Relaxed crystal structures

IrV2O5 (P4/mmm), relaxed in r2SCAN+U:
{"group": "P4/mmm", "cell": {"a": 2.842, "c": 10.9}, "sites": [["Ir", "1a", 0, 0, 0], ["V", "2g", 0, 0, 0.3367], ["O", "1b", 0, 0, 0.5], ["O", "2g", 0, 0, 0.1656], ["O", "2h", 0.5, 0.5, 0.3334]]}

IrV2O5 (Cc), relaxed in r2SCAN+U:
{"group": "Cc", "cell": {"a": 10.108, "b": 5.112, "c": 7.014, "beta": 111.84}, "sites": [["Ir", "4a", 0, 0.003, 0], ["V", "4a", 0.1321, 0.4944, 0.7235], ["V", "4a", 0.3678, 0.001, 0.7766], ["O", "4a", 0.0801, 0.3507, 0.9448], ["O", "4a", 0.1979, 0.1405, 0.6656], ["O", "4a", 0.3087, 0.3408, 0.3388], ["O", "4a", 0.4191, 0.1532, 0.0555], ["O", "4a", 0.4992, 0.2932, 0.7519]]}

IrV2O5 (Pc), relaxed in r2SCAN+U:
{"group": "Pc", "cell": {"a": 2.844, "b": 12.892, "c": 5.389, "beta": 121.65}, "sites": [["Ir", "2a", 0, 0.0062, 0], ["V", "2a", 0.2164, 0.2361, 0.7784], ["V", "2a", 0.2636, 0.4146, 0.2778], ["O", "2a", 0.0026, 0.1597, 0.984], ["O", "2a", 0.0125, 0.1424, 0.5243], ["O", "2a", 0.6129, 0.336, 0.124], ["O", "2a", 0.6143, 0.3162, 0.6261], ["O", "2a", 0.995, 0.4868, 0.5051]]}

IrV2O5 (Pm), relaxed in r2SCAN+U:
{"group": "Pm", "cell": {"a": 4.527, "b": 2.984, "c": 37.016, "beta": 92.5}, "sites": [["V", "1b", 0.51, 0.5, 0.0299], ["V", "1a", 0.0315, 0, 0.0888], ["Ir", "1b", 0.5662, 0.5, 0.1506], ["V", "1a", 0.1069, 0, 0.2133], ["V", "1b", 0.6279, 0.5, 0.2723], ["V", "1a", 0.1547, 0, 0.3318], ["V", "1b", 0.6674, 0.5, 0.3905], ["O", "1a", 0.3206, 0, 0.0054], ["O", "1a", 0.7356, 0, 0.0539], ["O", "1b", 0.2442, 0.5, 0.0657], ["O", "1b", 0.8659, 0.5, 0.1137], ["O", "1a", 0.3591, 0, 0.1258], ["O", "1a", 0.7702, 0, 0.1753], ["O", "1b", 0.2638, 0.5, 0.187], ["O", "1b", 0.8935, 0.5, 0.2353], ["O", "1a", 0.4047, 0, 0.2467], ["O", "1a", 0.8199, 0, 0.296], ["O", "1b", 0.3212, 0.5, 0.3053], ["O", "1b", 0.964, 0.5, 0.3564], ["O", "1a", 0.4679, 0, 0.3637], ["O", "1a", 0.8402, 0, 0.4189], ["O", "1b", 0.3711, 0.5, 0.4216], ["Ir", "1a", 0.8723, 0, 0.472], ["Ir", "1b", 0.3734, 0.5, 0.4722], ["V", "1a", 0.9886, 0, 0.9701], ["V", "1b", 0.468, 0.5, 0.9112], ["Ir", "1a", 0.9583, 0, 0.8493], ["V", "1b", 0.4545, 0.5, 0.7866], ["V", "1a", 0.9333, 0, 0.7276], ["V", "1b", 0.4174, 0.5, 0.6681], ["V", "1a", 0.8887, 0, 0.6095], ["O", "1b", 0.8168, 0.5, 0.9946], ["O", "1b", 0.197, 0.5, 0.9461], ["O", "1a", 0.6971, 0, 0.9343], ["O", "1a", 0.2844, 0, 0.8862], ["O", "1b", 0.769, 0.5, 0.8742], ["O", "1b", 0.1447, 0.5, 0.8247], ["O", "1a", 0.63, 0, 0.813], ["O", "1a", 0.2253, 0, 0.7647], ["O", "1b", 0.7284, 0.5, 0.7532], ["O", "1b", 0.1091, 0.5, 0.704], ["O", "1a", 0.6037, 0, 0.6946], ["O", "1a", 0.209, 0, 0.6436], ["O", "1b", 0.7075, 0.5, 0.6361], ["O", "1b", 0.0434, 0.5, 0.5814], ["O", "1a", 0.5699, 0, 0.578], ["Ir", "1b", 0.0469, 0.5, 0.5284], ["Ir", "1a", 0.5465, 0, 0.5275]]}

IrV2O5 (Pmn21), relaxed in r2SCAN+U:
{"group": "Pmn2_1", "cell": {"a": 2.997, "b": 61.429, "c": 4.504}, "sites": [["V", "2a", 0.5, 0.0179, 0.512], ["V", "2a", 0, 0.054, 0.012], ["V", "2a", 0.5, 0.0898, 0.512], ["V", "2a", 0, 0.1259, 0.012], ["V", "2a", 0.5, 0.1617, 0.5119], ["V", "2a", 0, 0.1978, 0.0116], ["V", "2a", 0.5, 0.2335, 0.5107], ["V", "2a", 0, 0.2695, 0.0083], ["V", "2a", 0.5, 0.3052, 0.5046], ["V", "2a", 0, 0.3407, 0], ["Ir", "2a", 0.5, 0.378, 0.5078], ["Ir", "2a", 0, 0.4157, 0.0158], ["Ir", "2a", 0.5, 0.4652, 0.8471], ["Ir", "2a", 0, 0.466, 0.3411], ["Ir", "2a", 0.5, 0.4996, 0.191], ["O", "2a", 0, 0.0034, 0.2864], ["O", "2a", 0, 0.0328, 0.6832], ["O", "2a", 0.5, 0.0391, 0.1832], ["O", "2a", 0.5, 0.0685, 0.7864], ["O", "2a", 0, 0.0753, 0.2865], ["O", "2a", 0, 0.1047, 0.6833], ["O", "2a", 0.5, 0.1109, 0.1833], ["O", "2a", 0.5, 0.1404, 0.7867], ["O", "2a", 0, 0.1472, 0.2869], ["O", "2a", 0, 0.1766, 0.6841], ["O", "2a", 0.5, 0.1828, 0.1839], ["O", "2a", 0.5, 0.2123, 0.7881], ["O", "2a", 0, 0.219, 0.2891], ["O", "2a", 0, 0.2484, 0.6887], ["O", "2a", 0.5, 0.2547, 0.1891], ["O", "2a", 0.5, 0.284, 0.7966], ["O", "2a", 0, 0.2907, 0.2979], ["O", "2a", 0, 0.32, 0.702], ["O", "2a", 0.5, 0.3267, 0.2082], ["O", "2a", 0.5, 0.356, 0.8232], ["O", "2a", 0, 0.3627, 0.3146], ["O", "2a", 0, 0.3936, 0.6942], ["O", "2a", 0.5, 0.3993, 0.1889], ["O", "2a", 0.5, 0.4328, 0.8404], ["O", "2a", 0, 0.4356, 0.337]]}

IrV2O5 (P1), relaxed in r2SCAN+U:
{"group": "P1", "cell": {"a": 5.153, "b": 5.564, "c": 7.161, "alpha": 108.74, "beta": 90.44, "gamma": 117.14}, "sites": [["Ir", "1a", 0, 0, 0], ["Ir", "1a", 0.2327, 0.4697, 0.9178], ["V", "1a", 0.259, 0.5132, 0.4407], ["V", "1a", 0.6118, 0.227, 0.2141], ["V", "1a", 0.6163, 0.2504, 0.7066], ["V", "1a", 0.9805, 0.9658, 0.4806], ["O", "1a", 0.0374, 0.3997, 0.6449], ["O", "1a", 0.1857, 0.0615, 0.7537], ["O", "1a", 0.2722, 0.8562, 0.0576], ["O", "1a", 0.3532, 0.4104, 0.1675], ["O", "1a", 0.4131, 0.2397, 0.4573], ["O", "1a", 0.5693, 0.8491, 0.5474], ["O", "1a", 0.6496, 0.6164, 0.86], ["O", "1a", 0.7967, 0.2348, 0.9568], ["O", "1a", 0.8665, 0.0547, 0.265], ["O", "1a", 0.9599, 0.5997, 0.3704]]}

IrV2O5 (C2/c), relaxed in r2SCAN+U:
{"group": "C2/c", "cell": {"a": 14.889, "b": 4.891, "c": 5.439, "beta": 124.33}, "sites": [["Ir", "4d", 0.25, 0.25, 0.5], ["V", "8f", 0.937, 0.2533, 0.9362], ["O", "4e", 0, 0.5534, 0.25], ["O", "8f", 0.9057, 0.0918, 0.2328], ["O", "8f", 0.8, 0.5829, 0.2561]]}

IrV2O5 (Pm), relaxed in r2SCAN+U:
{"group": "Pm", "cell": {"a": 4.471, "b": 2.997, "c": 49.716, "beta": 91.84}, "sites": [["V", "1b", 0.507, 0.5, 0.0223], ["V", "1a", 0.0229, 0, 0.0667], ["V", "1b", 0.5392, 0.5, 0.1116], ["V", "1a", 0.0552, 0, 0.1559], ["V", "1b", 0.5717, 0.5, 0.2008], ["V", "1a", 0.0878, 0, 0.2452], ["V", "1b", 0.6063, 0.5, 0.2901], ["V", "1a", 0.122, 0, 0.3341], ["Ir", "1b", 0.6564, 0.5, 0.3808], ["Ir", "1a", 0.1831, 0, 0.4279], ["Ir", "1a", 0.3623, 0, 0.4782], ["Ir", "1b", 0.8601, 0.5, 0.4791], ["V", "1a", 0.9908, 0, 0.9774], ["V", "1b", 0.4748, 0.5, 0.933], ["V", "1a", 0.9586, 0, 0.8881], ["V", "1b", 0.4427, 0.5, 0.8438], ["V", "1a", 0.9268, 0, 0.7989], ["V", "1b", 0.411, 0.5, 0.7545], ["V", "1a", 0.8971, 0, 0.7096], ["V", "1b", 0.3811, 0.5, 0.6655], ["Ir", "1a", 0.882, 0, 0.6189], ["Ir", "1b", 0.3757, 0.5, 0.5718], ["Ir", "1b", 0.5214, 0.5, 0.5218], ["Ir", "1a", 0.0284, 0, 0.5203], ["O", "1a", 0.3269, 0, 0.0039], ["O", "1a", 0.7398, 0, 0.0402], ["O", "1b", 0.243, 0.5, 0.0489], ["O", "1b", 0.8562, 0.5, 0.0851], ["O", "1a", 0.359, 0, 0.0931], ["O", "1a", 0.772, 0, 0.1294], ["O", "1b", 0.2752, 0.5, 0.1381], ["O", "1b", 0.8879, 0.5, 0.1744], ["O", "1a", 0.3906, 0, 0.1824], ["O", "1a", 0.8041, 0, 0.2186], ["O", "1b", 0.3074, 0.5, 0.2275], ["O", "1b", 0.9164, 0.5, 0.2634], ["O", "1a", 0.4182, 0, 0.272], ["O", "1a", 0.836, 0, 0.3074], ["O", "1b", 0.3437, 0.5, 0.3175], ["O", "1b", 0.9393, 0.5, 0.3515], ["O", "1a", 0.4315, 0, 0.3635], ["O", "1a", 0.8844, 0, 0.396], ["O", "1b", 0.3999, 0.5, 0.4121], ["O", "1b", -0.0752, 0.5, 0.4402], ["O", "1b", 0.8241, 0.5, 0.9959], ["O", "1b", 0.2108, 0.5, 0.9596], ["O", "1a", 0.7076, 0, 0.9509], ["O", "1a", 0.2946, 0, 0.9146], ["O", "1b", 0.7918, 0.5, 0.9066], ["O", "1b", 0.1786, 0.5, 0.8704], ["O", "1a", 0.6754, 0, 0.8616], ["O", "1a", 0.262, 0, 0.8254], ["O", "1b", 0.7591, 0.5, 0.8173], ["O", "1b", 0.1465, 0.5, 0.7812], ["O", "1a", 0.6433, 0, 0.7723], ["O", "1a", 0.2264, 0, 0.7364], ["O", "1b", 0.7221, 0.5, 0.7278], ["O", "1b", 0.1145, 0.5, 0.6924], ["O", "1a", 0.6147, 0, 0.6823], ["O", "1a", 0.1854, 0, 0.6483], ["O", "1b", 0.669, 0.5, 0.6362], ["O", "1b", 0.0998, 0.5, 0.6038], ["O", "1a", 0.6018, 0, 0.5877], ["O", "1a", 0.1111, 0, 0.5593]]}

IrV2O5 (Pm), relaxed in r2SCAN+U:
{"group": "Pm", "cell": {"a": 4.508, "b": 2.982, "c": 61.691, "beta": 91.21}, "sites": [["V", "1b", 0.506, 0.5, 0.0181], ["V", "1a", 0.0167, 0, 0.0537], ["V", "1b", 0.5279, 0.5, 0.0899], ["V", "1a", 0.0386, 0, 0.1255], ["V", "1b", 0.5498, 0.5, 0.1616], ["V", "1a", 0.0605, 0, 0.1973], ["V", "1b", 0.572, 0.5, 0.2334], ["V", "1a", 0.083, 0, 0.269], ["V", "1b", 0.5957, 0.5, 0.3051], ["V", "1a", 0.1078, 0, 0.3405], ["V", "1a", 0.9947, 0, 0.9819], ["V", "1b", 0.4841, 0.5, 0.9463], ["V", "1a", 0.9728, 0, 0.9102], ["V", "1b", 0.4621, 0.5, 0.8746], ["V", "1a", 0.9509, 0, 0.8384], ["V", "1b", 0.4403, 0.5, 0.8028], ["V", "1a", 0.9293, 0, 0.7666], ["V", "1b", 0.4192, 0.5, 0.731], ["V", "1a", 0.9098, 0, 0.695], ["V", "1b", 0.401, 0.5, 0.6596], ["Ir", "1b", 0.6306, 0.5, 0.3778], ["Ir", "1a", 0.1507, 0, 0.4154], ["Ir", "1b", -0.0118, 0.5, 0.4651], ["Ir", "1a", 0.4866, 0, 0.4657], ["Ir", "1b", 0.3443, 0.5, 0.5001], ["Ir", "1a", 0.8397, 0, 0.5002], ["Ir", "1b", 0.701, 0.5, 0.5344], ["Ir", "1a", 0.1985, 0, 0.5352], ["Ir", "1b", 0.4001, 0.5, 0.5847], ["Ir", "1a", 0.9013, 0, 0.6224], ["O", "1a", 0.3306, 0, 0.0032], ["O", "1a", 0.7367, 0, 0.0326], ["O", "1b", 0.2389, 0.5, 0.0394], ["O", "1b", 0.8507, 0.5, 0.0688], ["O", "1a", 0.3525, 0, 0.075], ["O", "1a", 0.7586, 0, 0.1044], ["O", "1b", 0.2608, 0.5, 0.1112], ["O", "1b", 0.8726, 0.5, 0.1406], ["O", "1a", 0.3744, 0, 0.1468], ["O", "1a", 0.7804, 0, 0.1761], ["O", "1b", 0.2826, 0.5, 0.1829], ["O", "1b", 0.8941, 0.5, 0.2123], ["O", "1a", 0.3959, 0, 0.2185], ["O", "1a", 0.8017, 0, 0.2479], ["O", "1b", 0.3037, 0.5, 0.2547], ["O", "1b", 0.9136, 0.5, 0.284], ["O", "1a", 0.4145, 0, 0.2903], ["O", "1a", 0.8187, 0, 0.3196], ["O", "1b", 0.3243, 0.5, 0.3266], ["O", "1b", 0.9395, 0.5, 0.3558], ["O", "1a", 0.4318, 0, 0.3624], ["O", "1a", 0.8241, 0, 0.3932], ["O", "1b", 0.3188, 0.5, 0.399], ["O", "1b", 0.9772, 0.5, 0.4322], ["O", "1a", 0.4723, 0, 0.4351], ["O", "1b", 0.8288, 0.5, 0.997], ["O", "1b", 0.217, 0.5, 0.9676], ["O", "1a", 0.7148, 0, 0.9608], ["O", "1a", 0.3087, 0, 0.9314], ["O", "1b", 0.8069, 0.5, 0.9252], ["O", "1b", 0.1951, 0.5, 0.8958], ["O", "1a", 0.6928, 0, 0.8891], ["O", "1a", 0.2867, 0, 0.8597], ["O", "1b", 0.7849, 0.5, 0.8535], ["O", "1b", 0.173, 0.5, 0.8241], ["O", "1a", 0.6708, 0, 0.8173], ["O", "1a", 0.2644, 0, 0.7879], ["O", "1b", 0.7627, 0.5, 0.7817], ["O", "1b", 0.1505, 0.5, 0.7523], ["O", "1a", 0.6481, 0, 0.7455], ["O", "1a", 0.2401, 0, 0.7162], ["O", "1b", 0.7374, 0.5, 0.7099], ["O", "1b", 0.1238, 0.5, 0.6806], ["O", "1a", 0.625, 0, 0.6736], ["O", "1a", 0.2225, 0, 0.6445], ["O", "1b", 0.7112, 0.5, 0.6377], ["O", "1b", 0.0856, 0.5, 0.6069], ["O", "1a", 0.5778, 0, 0.6011], ["O", "1a", 0.2205, 0, 0.5678], ["O", "1b", 0.7114, 0.5, 0.565]]}

IrV2O5 (Pmn21), relaxed in r2SCAN+U:
{"group": "Pmn2_1", "cell": {"a": 2.998, "b": 37.737, "c": 4.411}, "sites": [["Ir", "2a", 0, 0.0071, 0.0089], ["Ir", "2a", 0, 0.0493, 0.4895], ["Ir", "2a", 0, 0.8869, 0.5], ["V", "2a", 0, 0.1748, 0.5117], ["V", "2a", 0, 0.2929, 0.5146], ["V", "2a", 0, 0.4113, 0.5153], ["V", "2a", 0, 0.5298, 0.5154], ["V", "2a", 0, 0.6482, 0.515], ["V", "2a", 0, 0.7666, 0.5131], ["O", "2a", 0, 0.0878, 0.8159], ["O", "2a", 0, 0.1382, 0.199], ["O", "2a", 0, 0.2101, 0.7915], ["O", "2a", 0, 0.2573, 0.1965], ["O", "2a", 0, 0.3285, 0.7879], ["O", "2a", 0, 0.3759, 0.1934], ["O", "2a", 0, 0.4469, 0.7874], ["O", "2a", 0, 0.4943, 0.1931], ["O", "2a", 0, 0.5654, 0.7874], ["O", "2a", 0, 0.6128, 0.1934], ["O", "2a", 0, 0.6838, 0.788], ["O", "2a", 0, 0.7311, 0.1957], ["O", "2a", 0, 0.8026, 0.7884], ["O", "2a", 0, 0.8496, 0.1907], ["O", "2a", 0, 0.921, 0.8312]]}
